Relaxed surfaces of CMgNb2O2 (P-3m1)

Miller indices refer to the conventional cell with roughly a = 3.1 Å, c = 7.6 Å. A slab's termination, or an adsorbate's site, needn't be the most stable one. Unless it was free, the lattice is the bulk crystal's, which may come from another functional.

A (01-12) slab (5 C, 5 Mg, 10 Nb and 10 O atoms), relaxed in r2SCAN:
30
Lattice="3.1314 0 0 0 9.3996 0 0 0 23.8189" pbc="T T F"
C 1.566 7.931 7.165
O 1.566 1.816 7.525
Nb 0 9.357 7.532
Mg 0 3.27 7.64
Nb 0 6.5 7.603
O 1.566 4.711 7.712
Nb 1.566 7.833 9.486
C 0 9.351 9.591
Nb 1.566 1.445 9.747
O 0 3.217 9.733
Mg 1.566 4.68 9.777
O 0 6.119 9.839
Nb 0 0.126 11.733
C 1.566 1.565 11.909
O 1.566 4.784 11.914
Mg 0 6.265 11.909
O 1.566 7.746 11.905
Nb 0 3.004 12.086
O 0 6.411 13.98
Mg 1.566 7.85 14.042
Nb 1.566 1.685 14.072
O 0 9.313 14.086
C 0 3.179 14.228
Nb 1.566 4.696 14.333
O 1.566 7.818 16.107
Nb 0 6.029 16.216
Mg 0 9.259 16.179
O 1.566 1.314 16.294
Nb 0 3.172 16.287
C 1.566 4.598 16.654

A (0001) slab (4 C, 4 Mg, 8 Nb and 8 O atoms), relaxed in r2SCAN:
24
Lattice="3.1314 0 0 0 5.4237 0 0 0 30.1338" pbc="T T F"
Mg 0 0.126 7.484
O 1.566 4.68 8.621
O 0 1.725 8.78
Nb 0 3.595 10.008
Nb 1.566 0.921 10.064
C 1.566 2.737 11.206
C 0 5.407 11.223
Nb 0 1.82 12.34
Nb 1.566 4.523 12.341
O 1.566 0.908 13.907
O 0 3.611 13.929
Mg 1.566 2.717 15.066
Mg 0 5.419 15.067
O 0 1.804 16.227
O 1.566 4.525 16.205
Nb 1.566 0.892 17.793
Nb 0 3.613 17.793
C 1.566 2.729 18.91
C 0 5.399 18.928
Nb 0 1.791 20.07
Nb 1.566 4.541 20.126
O 1.566 0.987 21.354
O 0 3.456 21.512
Mg 1.566 2.586 22.65

A (10-11) slab (10 C, 10 Mg, 20 Nb and 20 O atoms), relaxed in r2SCAN:
60
Lattice="3.1314 0 0 0 16.2836 0 0 0 27.5651" pbc="T T F"
Mg 0 3.191 7.668
Nb 1.566 5.849 7.718
Nb 0 14.17 7.741
C 0 7.082 8.447
C 1.566 15.341 8.461
O 0 12.526 8.908
O 1.566 4.124 8.969
O 0 1.781 9.093
O 1.566 9.771 9.118
Nb 1.566 7.922 9.645
Nb 0 16.102 9.721
Mg 0 10.706 9.753
Nb 0 5.361 10.012
Nb 1.566 13.589 10.035
Mg 1.566 2.497 10.141
C 1.566 6.293 11.222
O 0 8.99 11.35
O 1.566 11.675 11.295
C 0 14.512 11.255
O 1.566 0.887 11.384
O 0 3.447 11.392
Nb 0 7.084 12.424
Mg 1.566 9.89 12.392
Nb 1.566 15.233 12.495
Mg 0 1.729 12.593
Nb 1.566 4.583 12.628
Nb 0 12.749 12.568
O 0 10.752 13.681
O 1.566 2.587 13.77
C 0 5.432 13.783
O 1.566 8.277 13.796
C 1.566 13.574 13.783
O 0 0.112 13.884
Nb 1.566 6.281 14.937
Mg 0 9.135 14.972
Nb 0 14.399 14.997
Nb 0 3.78 15.141
Nb 1.566 11.914 15.07
Mg 1.566 0.974 15.173
O 0 1.874 16.215
O 0 7.417 16.173
O 1.566 9.978 16.181
C 1.566 4.571 16.343
C 0 12.636 16.31
O 1.566 15.472 16.27
Mg 1.566 8.367 17.424
Nb 1.566 13.559 17.53
Nb 0 5.503 17.553
Mg 0 0.158 17.812
Nb 0 11.046 17.844
Nb 1.566 2.942 17.92
O 1.566 1.093 18.448
O 0 9.083 18.472
O 1.566 6.74 18.596
O 0 14.621 18.657
C 0 3.782 19.118
C 1.566 11.807 19.104
Nb 1.566 5.015 19.848
Nb 0 12.978 19.824
Mg 0 7.673 19.897

A (01-11) slab (10 C, 10 Mg, 20 Nb and 20 O atoms), relaxed in r2SCAN:
60
Lattice="6.2628 0 0 -1.5657 8.1418 0 0 0 27.5651" pbc="T T F"
Mg -0.007 3.9 7.639
O 1.444 5.284 8.124
O 4.83 5.269 8.147
C -0.017 0.092 8.448
C 3.152 0.165 8.428
Nb 0.017 6.814 8.528
Nb 3.119 6.773 8.471
Nb 1.529 1.398 9.103
Nb 4.736 1.405 9.102
O 3.128 3.095 9.734
O 0.007 3.211 9.693
Mg 1.628 4.492 9.973
Mg 4.642 4.494 9.983
O 3.139 5.928 10.484
O -0.01 5.999 10.528
Nb 1.581 7.649 10.684
Nb 4.68 7.653 10.722
C 1.578 0.922 11.205
C 4.687 0.958 11.208
Nb 0.014 2.323 11.687
Nb 3.124 2.318 11.745
O 1.577 4.081 12.075
O 4.686 4.066 12.078
Mg 0.01 5.434 12.539
Mg 3.12 5.463 12.52
O 4.696 6.816 12.984
O 1.568 6.862 12.959
Nb 1.454 0.445 13.324
Nb 4.811 0.452 13.324
C 3.13 1.616 13.792
C 0.001 1.997 13.773
Nb 1.677 3.168 14.241
Nb 4.583 3.161 14.241
O -0.002 4.893 14.606
O 3.133 4.939 14.581
Mg 1.556 6.321 15.026
Mg 4.708 6.292 15.045
O -0.011 7.674 15.49
O 3.142 7.689 15.487
Nb 0.008 1.295 15.82
Nb 3.118 1.29 15.878
C 1.553 2.691 16.36
C 4.708 2.655 16.357
Nb 3.148 4.102 16.843
Nb -0.015 4.106 16.882
O 1.575 5.756 17.037
O 4.69 5.827 17.081
Mg -0.062 7.263 17.592
Mg 3.187 7.261 17.582
O 0.003 0.518 17.831
O 3.124 0.402 17.872
Nb 1.602 2.215 18.462
Nb 4.659 2.208 18.463
Nb 1.549 4.941 19.037
C -0.021 3.448 19.137
C 3.149 3.522 19.117
Nb 4.71 4.982 19.095
O 0.122 6.471 19.442
O 2.999 6.486 19.418
Mg 1.573 7.855 19.926

A (01-13) slab (12 C, 12 Mg, 24 Nb and 24 O atoms), relaxed in r2SCAN:
72
Lattice="3.1314 0 0 0 22.3717 0 0 0 25.947" pbc="T T F"
Mg 0 2.575 7.429
O 1.566 1.19 7.753
O 0 12.145 7.844
C 0 9.194 8.015
C 1.566 20.362 8.047
Nb 1.566 10.718 8.08
Nb 0 21.816 8.114
Nb 1.566 7.929 8.735
Nb 0 19.095 8.766
Mg 1.566 4.813 9.207
O 0 6.214 9.155
O 1.566 17.39 9.184
Mg 0 15.95 9.375
O 0 3.243 9.476
O 1.566 14.539 9.575
Nb 0 12.713 9.881
Nb 1.566 1.497 9.994
C 1.566 11.186 10.089
C 0 22.361 10.114
Nb 0 9.645 10.295
Nb 1.566 20.835 10.348
O 1.566 8.02 10.952
O 0 19.208 10.979
Mg 0 6.538 11.166
Mg 1.566 17.742 11.222
O 1.566 5.104 11.378
O 0 16.335 11.441
Nb 0 3.323 11.737
Nb 1.566 14.547 11.769
C 0 13.162 12.08
Nb 0 0.526 12.197
C 1.566 1.938 12.166
Nb 1.566 11.752 12.151
O 0 10.013 12.679
O 1.566 21.196 12.706
Mg 1.566 8.568 12.946
Mg 0 19.721 13.001
O 0 7.093 13.241
O 1.566 18.276 13.268
C 0 3.979 13.781
Nb 1.566 5.392 13.75
Nb 0 16.537 13.796
C 1.566 15.127 13.867
Nb 1.566 2.595 14.21
Nb 0 13.741 14.178
O 1.566 11.954 14.507
O 0 0.813 14.569
Mg 0 10.547 14.725
Mg 1.566 21.751 14.781
O 1.566 9.081 14.968
O 0 20.269 14.995
Nb 0 7.454 15.599
Nb 1.566 18.644 15.652
C 1.566 5.927 15.833
C 0 17.103 15.858
Nb 0 4.42 15.953
Nb 1.566 15.576 16.066
O 0 13.75 16.373
O 1.566 2.674 16.471
Mg 1.566 12.338 16.572
Mg 0 1.104 16.74
O 0 10.899 16.763
O 1.566 22.074 16.792
Nb 1.566 9.194 17.181
Nb 0 20.36 17.212
Nb 1.566 6.473 17.833
C 0 7.927 17.9
Nb 0 17.571 17.867
C 1.566 19.095 17.932
O 1.566 16.143 18.103
O 0 4.728 18.194
Mg 1.566 3.342 18.518

A (01-11) slab (5 C, 5 Mg, 10 Nb and 10 O atoms), relaxed in r2SCAN with the first 10 atoms held:
30
Lattice="3.1314 0 0 -1.5657 8.1418 0 0 0 27.2339" pbc="T T F"
Mg 0 5.426 11.704
O 1.566 6.811 12.173
Nb 1.566 0.446 12.504
C 0 1.807 12.982
Nb 1.566 3.167 13.46
O 0 4.944 13.791
Mg 1.566 6.329 14.261
O 0 7.714 14.73
Nb 0 1.349 15.061
C 1.566 2.71 15.539
C 0 0.134 7.654
Nb 0 6.842 7.699
Nb 1.566 1.418 8.384
O 0 3.076 8.859
Mg 1.566 4.506 8.982
O 0 6 9.715
Nb 1.566 7.63 9.897
C 1.566 0.934 10.428
Nb 0 2.335 10.924
O 1.566 4.055 11.246
Nb 0 4.138 16.056
O 1.566 5.84 16.252
Mg 0 7.271 16.729
O 0 0.446 17.067
Nb 1.566 2.22 17.79
Nb 1.566 4.979 18.246
C 0 3.545 18.314
O 0 6.572 18.656
Mg 1.566 8.038 19.121
O 1.566 1.047 19.351
